Relaxed structures: Pnma SrV2O6(100) on Fm-3m SrF2(111)

2 cells of SrV2O6(100) on 6 of SrF2(111), with [010] along [1-21]; the film is strained by −2.3% and −3.0% in the plane and +2.9% along its normal. The learned potential PET-MAD placed the film on the substrate, for up to three pairs of terminations. DFT then relaxed up to 6 Å on each side of the interface, with the rest of the substrate held and the rest of the film rigid, and the same atoms of each slab alone.

The interface (72 F, 96 O, 52 Sr and 32 V atoms), relaxed in r2SCAN+rVV10:
252
Lattice="0 7.0715 0 -12.2482 0 0 0 0 56" pbc="T T F"
F -12.244 0.002 6.585
F -8.161 0.002 6.585
F -4.078 0.002 6.585
F -10.203 3.538 6.585
F -6.12 3.538 6.585
F -2.037 3.538 6.585
Sr -10.205 1.178 7.401
Sr -6.122 1.178 7.401
Sr -2.039 1.178 7.401
Sr -12.246 4.714 7.401
Sr -8.163 4.714 7.401
Sr -4.081 4.714 7.401
F -12.244 2.357 8.239
F -8.162 2.357 8.239
F -4.079 2.357 8.239
F -10.203 5.893 8.239
F -6.12 5.893 8.239
F -2.038 5.893 8.239
F -10.205 1.18 9.877
F -6.123 1.18 9.877
F -2.04 1.18 9.877
F -12.247 4.716 9.877
F -8.164 4.716 9.877
F -4.081 4.716 9.877
Sr -8.168 2.357 10.717
Sr -4.085 2.357 10.717
Sr -0.002 2.357 10.717
Sr -10.209 5.893 10.717
Sr -6.126 5.893 10.717
Sr -2.043 5.893 10.717
F -8.165 0 11.553
F -4.083 0 11.553
F 0 0 11.553
F -10.207 3.536 11.553
F -6.124 3.536 11.553
F -2.041 3.536 11.553
F -8.165 2.357 13.22
F -4.083 2.357 13.22
F 0 2.357 13.22
F -10.207 5.893 13.22
F -6.124 5.893 13.22
F -2.041 5.893 13.22
Sr -8.165 0 14.054
Sr -4.083 0 14.054
Sr 0 0 14.054
Sr -10.207 3.536 14.054
Sr -6.124 3.536 14.054
Sr -2.041 3.536 14.054
F -10.207 1.179 14.887
F -6.124 1.179 14.887
F -2.041 1.179 14.887
F -8.165 4.714 14.887
F -4.083 4.714 14.887
F 0 4.714 14.887
F -8.165 0 16.554
F -4.083 0 16.554
F 0 0 16.554
F -10.207 3.536 16.554
F -6.124 3.536 16.554
F -2.041 3.536 16.554
Sr -10.207 1.179 17.387
Sr -6.124 1.179 17.387
Sr -2.041 1.179 17.387
Sr -8.165 4.714 17.387
Sr -4.083 4.714 17.387
Sr 0 4.714 17.387
F -8.165 2.357 18.221
F -4.083 2.357 18.221
F 0 2.357 18.221
F -10.207 5.893 18.221
F -6.124 5.893 18.221
F -2.041 5.893 18.221
F -10.207 1.179 19.887
F -6.124 1.179 19.887
F -2.041 1.179 19.887
F -8.165 4.714 19.887
F -4.083 4.714 19.887
F 0 4.714 19.887
Sr -8.166 2.357 20.713
Sr -4.081 2.361 20.718
Sr -0.004 2.357 20.711
Sr -10.209 5.897 20.715
Sr -6.125 5.892 20.713
Sr -2.037 5.891 20.712
F -6.129 3.527 21.546
F -8.169 7.066 21.544
F -0.01 0.011 21.563
F -10.222 3.542 21.553
F -2.027 3.543 21.565
F -4.068 7.07 21.551
F -8.219 2.343 23.182
F -4.034 2.383 23.182
F -0.004 2.355 23.21
F -10.259 5.928 23.191
F -6.107 5.884 23.173
F -2.011 5.881 23.206
Sr -8.156 0.014 24.021
Sr -0.004 0.003 24.042
Sr -10.223 3.533 24.012
Sr -2.043 3.538 24.047
Sr -6.139 3.551 24.021
Sr -4.071 7.067 24.006
F -6.058 1.194 24.651
F -8.255 4.731 24.685
F -2.032 1.179 24.888
F -4.069 4.722 24.876
F -10.246 1.189 25.007
F -12.228 4.717 24.965
O -7.167 2.98 26.431
O -7.175 6.527 26.432
V -7.511 2.988 27.97
V -7.511 6.517 27.974
O -9.185 3.006 28.191
O -9.181 6.506 28.206
O -7.062 1.218 28.442
O -7.03 4.753 28.436
O -0.134 2.979 29.018
O -0.132 6.528 29.017
Sr -10.566 1.221 29.203
Sr -10.584 4.755 29.25
O -6.545 2.985 29.934
O -6.541 6.524 29.937
O -2.563 2.985 30.147
O -2.562 6.52 30.147
V -7.023 1.219 30.397
V -7.015 4.754 30.393
V -0.964 2.983 30.454
V -0.963 6.522 30.453
O -8.566 1.22 30.826
O -8.557 4.757 30.824
O -0.649 1.216 31.002
O -0.642 4.752 30.994
O -10.698 2.987 31.192
O -10.698 6.533 31.192
O -6.067 1.222 31.824
Sr -4.393 2.984 31.785
O -6.062 4.755 31.822
Sr -4.396 6.521 31.782
O -0.827 2.983 32.62
O -0.826 6.518 32.62
O -2.919 1.211 32.741
O -2.917 4.749 32.739
V -10.505 2.995 32.83
V -10.506 6.533 32.83
V -1.292 1.213 33.023
V -1.291 4.749 33.023
O -11.001 1.229 33.232
O -8.889 2.991 33.172
O -11.001 4.765 33.229
O -8.89 6.527 33.172
O -5.581 3.023 33.965
O -5.581 6.559 33.965
Sr -7.375 1.225 34.214
Sr -7.375 4.761 34.214
O -1.094 1.198 34.674
O -1.094 4.734 34.674
O -11.241 3.002 34.844
O -11.241 6.538 34.844
O -3.248 2.888 35.127
O -3.248 6.424 35.127
V -10.934 1.247 35.354
V -10.934 4.782 35.354
V -4.808 3.014 35.474
V -4.808 6.55 35.474
O -9.372 1.12 35.699
O -9.372 4.656 35.699
O -5.118 1.234 35.984
O -5.118 4.77 35.984
O -7.224 2.962 36.153
O -7.224 6.498 36.153
Sr -1.251 2.994 36.612
Sr -1.251 6.53 36.612
O -11.704 1.255 36.865
O -11.704 4.791 36.865
O -2.783 1.182 37.643
O -4.871 3.009 37.594
O -2.783 4.718 37.643
O -4.871 6.544 37.594
V -7.414 2.968 37.809
V -7.414 6.503 37.809
V -4.389 1.253 37.99
V -4.389 4.789 37.99
O -6.93 1.212 38.207
O -9.021 3.043 38.154
O -6.93 4.747 38.207
O -9.021 6.579 38.154
O -0.097 2.966 38.937
O -0.097 6.502 38.937
Sr -10.552 1.226 39.185
Sr -10.552 4.762 39.185
O -4.577 1.258 39.648
O -4.577 4.794 39.648
O -6.684 2.986 39.816
O -6.684 6.522 39.816
O -2.433 3.104 40.094
O -2.433 6.639 40.094
V -6.993 1.206 40.327
V -6.993 4.741 40.327
V -0.873 2.971 40.444
V -0.873 6.507 40.444
O -8.553 1.339 40.674
O -8.553 4.875 40.674
O -0.564 1.217 40.954
O -0.564 4.753 40.954
O -10.7 3.027 41.125
O -10.7 6.563 41.125
Sr -4.427 2.995 41.589
Sr -4.427 6.531 41.589
O -6.222 1.198 41.836
O -6.222 4.734 41.836
O -2.914 1.231 42.608
O -0.804 2.992 42.555
O -2.914 4.767 42.608
O -0.804 6.528 42.555
V -10.499 3.01 42.775
V -10.499 6.545 42.775
V -1.299 1.226 42.948
V -1.299 4.762 42.948
O -8.878 3.012 43.067
O -8.878 6.548 43.067
O -10.96 1.24 43.182
O -10.96 4.776 43.182
Sr -7.397 1.236 44.034
O -5.745 2.999 44.013
Sr -7.397 4.771 44.034
O -5.745 6.535 44.013
O -1.103 1.231 44.583
O -1.103 4.767 44.583
O -11.153 3.008 44.794
O -11.153 6.544 44.794
O -3.272 3.001 45.004
O -3.272 6.537 45.004
V -10.833 1.241 45.341
V -10.833 4.777 45.341
V -4.808 2.999 45.455
V -4.808 6.535 45.455
O -9.237 1.244 45.665
O -9.237 4.779 45.665
O -5.276 1.232 45.901
O -5.276 4.767 45.901
Sr -1.246 3.003 46.5
Sr -1.246 6.539 46.5
O -11.675 1.241 46.771
O -11.675 4.776 46.771
O -4.745 3.001 47.432
O -4.745 6.537 47.432
O -2.582 1.236 47.582
O -2.582 4.771 47.582
V -4.243 1.233 47.901
V -4.243 4.769 47.901
O -4.455 1.233 49.455
O -4.455 4.769 49.455

The strained slab of Pnma SrV2O6(100) alone (96 O, 16 Sr and 32 V atoms), relaxed in r2SCAN+rVV10:
144
Lattice="0 7.0715 0 -12.2482 0 0 0 0 38.4" pbc="T T F"
O -7.349 3.001 7.637
O -7.351 6.536 7.636
V -7.581 3.001 9.191
V -7.582 6.536 9.191
O -9.244 3.001 9.508
O -9.245 6.535 9.509
O -7.093 1.232 9.666
O -7.092 4.769 9.666
O -0.147 2.996 10.327
O -0.148 6.533 10.327
Sr -10.582 1.232 10.586
Sr -10.583 4.767 10.586
O -6.546 3.001 11.187
O -6.545 6.537 11.188
O -2.581 2.995 11.443
O -2.581 6.531 11.443
V -7.017 1.232 11.641
V -7.017 4.768 11.641
V -0.984 2.995 11.759
V -0.984 6.531 11.759
O -8.552 1.233 12.101
O -8.552 4.769 12.1
O -0.664 1.228 12.304
O -0.664 4.763 12.303
O -10.713 3.004 12.507
O -10.713 6.54 12.507
O -6.069 1.235 13.078
Sr -4.419 2.998 13.074
O -6.069 4.769 13.078
Sr -4.42 6.534 13.073
O -0.851 2.994 13.921
O -0.85 6.53 13.921
O -2.942 1.224 14.042
O -2.942 4.761 14.042
V -10.518 3.008 14.144
V -10.518 6.544 14.144
V -1.317 1.225 14.323
V -1.317 4.761 14.323
O -11.013 1.241 14.537
O -8.901 3.003 14.478
O -11.013 4.777 14.537
O -8.901 6.539 14.478
O -5.6 3.035 15.264
O -5.6 6.571 15.264
Sr -7.394 1.238 15.513
Sr -7.394 4.774 15.513
O -1.113 1.211 15.973
O -1.113 4.746 15.973
O -11.259 3.015 16.143
O -11.259 6.551 16.143
O -3.266 2.9 16.426
O -3.266 6.436 16.426
V -10.953 1.259 16.653
V -10.953 4.795 16.653
V -4.827 3.026 16.774
V -4.827 6.562 16.774
O -9.391 1.133 16.998
O -9.391 4.668 16.998
O -5.136 1.247 17.283
O -5.136 4.783 17.283
O -7.243 2.974 17.452
O -7.243 6.51 17.452
Sr -1.27 3.007 17.912
Sr -1.27 6.543 17.912
O -11.723 1.268 18.164
O -11.723 4.803 18.164
O -2.801 1.194 18.943
O -4.889 3.021 18.894
O -2.801 4.73 18.943
O -4.889 6.557 18.894
V -7.433 2.98 19.109
V -7.433 6.516 19.109
V -4.408 1.265 19.29
V -4.408 4.801 19.29
O -6.949 1.224 19.506
O -9.039 3.055 19.454
O -6.949 4.76 19.506
O -9.039 6.591 19.454
O -0.116 2.979 20.237
O -0.116 6.514 20.237
Sr -10.57 1.239 20.485
Sr -10.57 4.775 20.485
O -4.595 1.271 20.947
O -4.595 4.806 20.947
O -6.703 2.998 21.115
O -6.703 6.534 21.115
O -2.452 3.116 21.393
O -2.452 6.652 21.393
V -7.011 1.218 21.626
V -7.011 4.754 21.626
V -0.892 2.984 21.743
V -0.892 6.52 21.743
O -8.572 1.351 21.973
O -8.572 4.887 21.973
O -0.583 1.23 22.254
O -0.583 4.766 22.254
O -10.719 3.04 22.424
O -10.719 6.575 22.424
Sr -4.446 3.008 22.889
Sr -4.446 6.544 22.889
O -6.24 1.21 23.136
O -6.24 4.746 23.136
O -2.932 1.243 23.908
O -0.823 3.004 23.854
O -2.932 4.779 23.908
O -0.823 6.54 23.854
V -10.518 3.022 24.074
V -10.518 6.558 24.074
V -1.317 1.239 24.248
V -1.317 4.775 24.248
O -8.897 3.024 24.367
O -8.897 6.56 24.367
O -10.979 1.253 24.481
O -10.979 4.788 24.481
Sr -7.416 1.248 25.333
O -5.764 3.012 25.312
Sr -7.416 4.784 25.333
O -5.764 6.547 25.312
O -1.121 1.243 25.883
O -1.121 4.779 25.883
O -11.171 3.021 26.094
O -11.171 6.556 26.094
O -3.291 3.013 26.304
O -3.291 6.549 26.304
V -10.851 1.254 26.64
V -10.851 4.79 26.64
V -4.827 3.011 26.754
V -4.827 6.547 26.754
O -9.256 1.256 26.965
O -9.256 4.792 26.965
O -5.294 1.244 27.2
O -5.294 4.78 27.2
Sr -1.265 3.015 27.799
Sr -1.265 6.551 27.799
O -11.693 1.253 28.071
O -11.693 4.789 28.071
O -4.763 3.013 28.731
O -4.763 6.549 28.731
O -2.601 1.248 28.882
O -2.601 4.784 28.882
V -4.261 1.245 29.2
V -4.261 4.781 29.2
O -4.474 1.246 30.755
O -4.474 4.782 30.755
